Relaxed surfaces of ZnSc2Se4 (Fd-3m)

Miller indices refer to the conventional cell with roughly a = 11.0 Å. A slab's termination, or an adsorbate's site, needn't be the most stable one. Unless it was free, the lattice is the bulk crystal's, which may come from another functional.

A (111) slab with CO added as an adsorbate (COSc16Se32Zn8), relaxed in r2SCAN with the first 29 atoms held:
58
Lattice="7.7778 0 0 0 13.4716 0 0 0 27.6011" pbc="T T F"
Sc 5.833 3.29 6.704
Se 1.944 8.079 7.564
Se 0.181 11.191 7.639
Se 3.708 11.191 7.639
Se 5.833 1.121 7.846
Se 3.922 4.415 7.79
Se 7.745 4.415 7.79
Zn 1.944 5.83 7.903
Se 5.833 7.817 7.86
Se 1.944 1.169 7.951
Zn 5.833 11.981 7.999
Sc 0.001 9.022 9.196
Sc 3.888 9.022 9.196
Sc 1.944 12.331 9.282
Sc 5.833 5.751 9.434
Sc 0.082 2.146 9.502
Sc 3.807 2.146 9.502
Se 5.833 3.385 10.839
Se 1.944 10.087 10.789
Se 3.912 6.804 10.896
Se 7.755 6.804 10.896
Se 5.833 10.064 10.864
Se 1.944 3.303 11.009
Se 0.064 13.456 10.994
Se 3.825 13.456 10.994
Zn 1.944 5.647 11.845
Zn 5.833 12.304 11.895
Sc 5.833 7.941 12.471
Sc 1.944 1.04 12.63
Zn 1.944 10.146 13.206
Zn 5.833 3.321 13.256
Se 5.833 5.674 14.081
Se 3.952 8.993 14.108
Se 7.714 8.992 14.109
Se 0.028 2.179 14.204
Se 3.861 2.179 14.204
Se 1.944 12.386 14.241
Se 1.944 5.599 14.262
Se 5.833 12.366 14.311
Sc 3.98 6.821 15.595
Sc 7.685 6.821 15.597
Sc 1.944 3.236 15.679
Sc 5.833 10.122 15.815
Sc 3.894 13.439 15.905
Sc 7.772 13.439 15.905
Zn 1.945 10.517 17.054
Se 1.944 1.161 17.242
Zn 5.833 3.169 17.212
Se 5.832 7.813 17.15
Se 1.944 7.887 17.222
Se 0.033 4.572 17.311
Se 3.855 4.571 17.309
Se 5.833 0.915 17.531
Se 4.075 11.267 17.464
Se 7.592 11.266 17.463
Sc 1.944 5.723 18.41
C 1.934 7.258 20.26
O 1.934 8.11 20.996
